Relaxed structures: TiAl3

In TiAl3, one Al atom in 48 was replaced by Si or Ga. All runs used one cell of 64 atoms, in which the atoms and the lattice relaxed.

Si substituting for Al in TiAl3 (Pm-3m), 1 in 48, relaxed in r2SCAN:
{"group": "I4/mmm", "cell": {"a": 11.173, "c": 15.825}, "sites": [["Al", "2b", 0, 0, 0.5], ["Al", "4c", 0, 0.5, 0], ["Al", "4d", 0, 0.5, 0.25], ["Al", "4e", 0, 0, 0.2506], ["Al", "8f", 0.25, 0.25, 0.25], ["Al", "8h", 0.2497, 0.2497, 0], ["Al", "16m", 0.1247, 0.1247, 0.1258], ["Al", "16m", 0.1252, 0.1252, 0.3752], ["Al", "32o", 0.1245, 0.3749, 0.1246], ["Si", "2a", 0, 0, 0], ["Ti", "8i", 0, 0.2433, 0], ["Ti", "8j", 0, 0.2496, 0.5], ["Ti", "16n", 0, 0.2493, 0.2497]]}

Si substituting for Al in TiAl3 (Pm-3m), 1 in 48, relaxed in PBEsol:
{"group": "I4/mmm", "cell": {"a": 11.152, "c": 15.796}, "sites": [["Al", "2b", 0, 0, 0.5], ["Al", "4c", 0, 0.5, 0], ["Al", "4d", 0, 0.5, 0.25], ["Al", "4e", 0, 0, 0.2506], ["Al", "8f", 0.25, 0.25, 0.25], ["Al", "8h", 0.2496, 0.2496, 0], ["Al", "16m", 0.1246, 0.1246, 0.1258], ["Al", "16m", 0.1252, 0.1252, 0.3752], ["Al", "32o", 0.1245, 0.3749, 0.1246], ["Si", "2a", 0, 0, 0], ["Ti", "8i", 0, 0.2431, 0], ["Ti", "8j", 0, 0.2497, 0.5], ["Ti", "16n", 0, 0.2494, 0.2497]]}

Ga substituting for Al in TiAl3 (Pm-3m), 1 in 48, relaxed in r2SCAN:
{"group": "I4/mmm", "cell": {"a": 11.19, "c": 15.815}, "sites": [["Al", "2b", 0, 0, 0.5], ["Al", "4c", 0, 0.5, 0], ["Al", "4d", 0, 0.5, 0.25], ["Al", "4e", 0, 0, 0.2504], ["Al", "8f", 0.25, 0.25, 0.25], ["Al", "8h", 0.2499, 0.2499, 0], ["Al", "16m", 0.1251, 0.1251, 0.3751], ["Al", "16m", 0.1254, 0.1254, 0.1253], ["Al", "32o", 0.1249, 0.375, 0.125], ["Ga", "2a", 0, 0, 0], ["Ti", "8i", 0, 0.2487, 0], ["Ti", "8j", 0, 0.2501, 0.5], ["Ti", "16n", 0, 0.2495, 0.2498]]}

Ga substituting for Al in TiAl3 (Pm-3m), 1 in 48, relaxed in PBEsol:
{"group": "I4/mmm", "cell": {"a": 11.168, "c": 15.786}, "sites": [["Al", "2b", 0, 0, 0.5], ["Al", "4c", 0, 0.5, 0], ["Al", "4d", 0, 0.5, 0.25], ["Al", "4e", 0, 0, 0.2503], ["Al", "8f", 0.25, 0.25, 0.25], ["Al", "8h", 0.2498, 0.2498, 0], ["Al", "16m", 0.1251, 0.1251, 0.3751], ["Al", "16m", 0.1253, 0.1253, 0.1253], ["Al", "32o", 0.1249, 0.375, 0.125], ["Ga", "2a", 0, 0, 0], ["Ti", "8i", 0, 0.2486, 0], ["Ti", "8j", 0, 0.25, 0.5], ["Ti", "16n", 0, 0.2494, 0.2498]]}
